Relaxed point defects in SbAsNAc3 (Pnma)

Each is one defect in a periodic cell, named by the atoms that it adds and removes. Nearby atoms may have rearranged, and its site needn't be the most stable one. Unless it was free, the lattice is the bulk crystal's, which may come from another functional.

Ac in place of one Sb atom (Ac37As12N12Sb11, charge +5, atomic moments summing to 0.3 μB), relaxed in r2SCAN+rVV10:
72
Lattice="-12.3547 0 0 0 0 -13.5361 0 -13.704 0" pbc="T T T"
Sb -3.899 -8.012 -13.364
Sb -3.904 -3.408 -13.362
Sb -3.957 -12.564 -13.323
Ac -10.862 -7.968 -12.528
Ac -10.861 -3.451 -12.529
Ac -10.808 -12.566 -12.42
Ac -6.993 -7.99 -11.571
Ac -6.99 -3.43 -11.57
Ac -7.087 -12.564 -11.414
As -0.141 -10.249 -11.034
As -0.097 -5.71 -11.007
As -0.146 -1.175 -11.036
Ac -3.343 -10.266 -10.799
Ac -3.307 -5.709 -10.833
Ac -3.343 -1.153 -10.796
N -9.286 -7.968 -10.734
N -9.288 -3.451 -10.731
N -9.361 -12.562 -10.499
N -3.104 -12.563 -9.607
Ac -9.567 -10.086 -9.611
N -3.103 -7.986 -9.614
N -3.102 -3.439 -9.611
Ac -9.567 -1.341 -9.608
Ac -9.512 -5.714 -9.514
As -6.305 -5.715 -9.311
As -6.378 -10.28 -9.132
As -6.374 -1.149 -9.137
Ac -0.91 -12.563 -8.825
Ac -0.844 -7.986 -8.754
Ac -0.844 -3.436 -8.754
Ac -4.603 -12.564 -7.766
Ac -4.577 -7.944 -7.842
Ac -4.579 -3.481 -7.841
Sb -10.064 -8.068 -6.855
Sb -10.065 -3.346 -6.85
Ac -9.539 -12.566 -6.568
Sb -2.237 -10.274 -6.628
Sb -2.218 -5.713 -6.589
Sb -2.242 -1.148 -6.629
Ac -7.401 -10.009 -5.765
Ac -7.402 -1.411 -5.767
Ac -7.711 -5.711 -5.712
N -9.431 -11.013 -4.823
Ac -11.559 -5.714 -4.824
N -9.431 -0.412 -4.817
Ac -11.739 -10.14 -4.713
Ac -11.742 -1.277 -4.713
As -6.087 -12.562 -4.328
As -6.118 -7.925 -4.05
As -6.114 -3.492 -4.058
Ac -2.861 -12.561 -4.032
Ac -2.886 -7.982 -3.995
Ac -2.883 -3.436 -3.998
N -9.26 -5.712 -3.897
Ac -9.024 -12.564 -2.854
N -3.052 -10.279 -2.826
N -3.063 -5.71 -2.807
N -3.051 -1.146 -2.826
As -12.226 -12.56 -2.56
Ac -9.02 -7.78 -2.62
Ac -9.021 -3.641 -2.629
As -12.195 -7.964 -2.494
As -12.191 -3.454 -2.493
Ac -5.293 -10.308 -1.876
Ac -5.294 -1.115 -1.879
Ac -5.272 -5.708 -1.824
Ac -1.536 -10.307 -1.026
Ac -1.534 -5.709 -1.033
Ac -1.535 -1.115 -1.028
Sb -8.46 -10.279 -0.177
Sb -8.453 -1.147 -0.179
Sb -8.427 -5.708 -0.119

Ac in place of one Sb atom (Ac37As12N12Sb11, charge -1, atomic moments summing to 0.3 μB), loosely relaxed in r2SCAN+rVV10:
72
Lattice="-12.3547 0 0 0 0 -13.5361 0 -13.704 0" pbc="T T T"
Sb -3.869 -7.981 -13.391
Sb -3.864 -3.436 -13.389
Sb -3.963 -12.566 -13.311
Ac -10.853 -7.898 -12.568
Ac -10.854 -3.504 -12.565
Ac -10.802 -12.562 -12.216
Ac -6.953 -7.929 -11.686
Ac -6.962 -3.486 -11.677
Ac -7.062 -12.569 -11.364
As -0.115 -10.204 -11.026
As -0.114 -1.219 -11.026
As -0.07 -5.708 -10.943
Ac -3.325 -10.274 -10.791
N -9.243 -7.793 -10.838
Ac -3.256 -5.707 -10.816
N -9.252 -3.609 -10.83
Ac -3.321 -1.133 -10.784
N -9.338 -12.571 -10.235
N -3.153 -12.562 -9.584
Ac -9.477 -9.842 -9.628
N -3.092 -7.982 -9.592
N -3.09 -3.448 -9.593
Ac -9.482 -1.569 -9.604
Ac -9.485 -5.714 -9.455
As -6.258 -5.709 -9.391
As -6.292 -10.216 -9.322
As -6.283 -1.201 -9.324
Ac -0.916 -12.553 -8.706
Ac -0.852 -8.029 -8.692
Ac -0.857 -3.386 -8.686
Ac -4.638 -7.956 -7.854
Ac -4.639 -3.464 -7.854
Ac -4.7 -12.566 -7.794
Ac -9.731 -12.538 -7.764
Sb -10.064 -8.019 -6.904
Sb -10.059 -3.419 -6.889
Sb -2.343 -10.276 -6.623
Sb -2.233 -5.712 -6.605
Sb -2.346 -1.143 -6.624
Ac -7.573 -10.224 -5.667
Ac -7.703 -5.715 -5.684
Ac -7.575 -1.191 -5.664
Ac -11.54 -10.273 -4.784
Ac -11.512 -5.723 -4.803
Ac -11.543 -1.155 -4.797
As -6.042 -12.562 -4.105
As -6.062 -7.98 -4.135
As -6.061 -3.459 -4.144
Ac -2.847 -12.558 -4.042
N -9.26 -10.387 -4.019
Ac -2.863 -8.012 -4.033
Ac -2.863 -3.394 -4.038
N -9.269 -1.028 -4.026
N -9.256 -5.716 -3.933
N -3.044 -5.713 -2.861
N -3.066 -10.287 -2.814
Ac -9.032 -8.007 -2.763
Ac -9.033 -3.418 -2.767
N -3.067 -1.135 -2.817
Ac -9.026 -12.571 -2.681
As -12.248 -12.555 -2.516
As -12.233 -8.012 -2.543
As -12.232 -3.407 -2.549
Ac -5.294 -5.707 -1.96
Ac -5.303 -10.306 -1.929
Ac -5.307 -1.115 -1.931
Ac -1.536 -5.712 -1.105
Ac -1.523 -10.304 -1.04
Ac -1.518 -1.117 -1.048
Sb -8.395 -5.705 -0.284
Sb -8.5 -10.302 -0.027
Sb -8.485 -1.116 -0.046
